Relaxed point defects in PbSn3O8 (P2/m)

Each is one defect in a periodic cell, named by the atoms that it adds and removes. Nearby atoms may have rearranged, and its site needn't be the most stable one. Unless it was free, the lattice is the bulk crystal's, which may come from another functional.

One O vacancy (O63Pb8Sn24), relaxed in r2SCAN+rVV10:
95
Lattice="0.0175 6.482 -9.591 -0.0175 6.482 9.591 9.6254 -6.482 0.0328" pbc="T T T"
Sn 4.819 3.243 -9.562
O 6.231 3.252 -8.103
O 1.503 6.54 -7.971
Sn 7.118 1.62 -7.181
Sn 2.481 4.86 -7.175
O 8.05 0.016 -6.292
O 8.05 3.225 -6.292
O 3.395 3.244 -6.248
O 3.337 6.525 -6.198
O 1.023 4.849 -5.762
O 5.715 1.62 -5.692
O 5.705 4.873 -5.709
Pb 0.068 6.574 -4.861
Pb 0.068 9.631 -4.861
Sn 4.813 3.244 -4.769
Sn 4.824 6.486 -4.757
Pb 9.62 -3.224 -4.741
O 3.895 1.62 -3.855
O 3.895 4.869 -3.86
O 8.673 -1.547 -3.819
O 8.59 1.62 -3.735
O 6.223 -0.013 -3.291
O 1.549 3.239 -3.259
O 6.223 3.254 -3.291
O 1.592 6.499 -3.265
O 6.273 6.48 -3.32
Sn 7.189 -1.615 -2.401
Sn 2.48 1.62 -2.381
Sn 7.149 1.62 -2.365
Sn 2.473 4.861 -2.383
Sn 7.189 4.856 -2.401
Sn 2.495 8.102 -2.344
O 8.094 -3.238 -1.497
O 3.402 -0.003 -1.459
O 3.402 3.244 -1.459
O 8.094 6.479 -1.497
O 8.05 -0.013 -1.438
O 8.05 3.254 -1.438
O 3.387 6.473 -1.428
O 0.993 8.102 -0.952
O 5.744 -1.648 -0.916
O 1.047 1.62 -0.906
O 5.74 1.62 -0.916
O 1.021 4.849 -0.929
O 5.744 4.889 -0.916
O 5.725 8.102 -0.898
O 1.021 11.356 -0.929
Pb 9.61 -3.245 0.039
Sn 4.863 -0.022 -0.027
Pb 9.618 -0.002 0.042
Pb 9.618 3.243 0.042
Sn 4.863 3.263 -0.027
Sn 4.802 6.48 0.029
Pb 9.61 6.486 0.039
O 3.888 -1.585 0.945
O 3.954 1.62 0.876
O 3.888 4.826 0.945
O 3.891 8.102 0.95
O 8.59 -4.861 0.986
O 8.643 -1.628 1.034
O 8.637 1.62 1.03
O 8.643 4.869 1.034
O 6.245 0 1.48
O 6.245 3.241 1.48
O 1.558 6.478 1.508
O 6.214 6.471 1.488
O 1.558 9.727 1.508
O 1.485 3.183 1.62
Sn 2.597 1.62 2.304
Sn 7.14 -1.62 2.433
Sn 7.149 1.62 2.431
Sn 2.463 4.863 2.416
Sn 7.14 4.861 2.433
Sn 2.455 8.102 2.422
O 8.042 -0.002 3.341
O 8.042 3.243 3.341
O 3.378 6.479 3.343
O 3.319 3.198 3.393
O 1.006 4.874 3.829
O 0.974 8.102 3.839
O 5.684 1.62 3.87
O 5.688 4.85 3.882
Pb 9.603 -0.017 4.849
Sn 4.806 3.237 4.834
Sn 4.796 6.479 4.822
O 3.877 4.854 5.731
O 8.656 -1.694 5.772
O 3.914 1.62 5.771
O 8.617 1.62 5.81
O 1.574 3.224 6.326
O 6.256 3.243 6.271
O 1.532 6.484 6.332
Sn 7.136 1.62 7.227
Sn 2.456 4.862 7.208
O 3.37 3.25 8.163
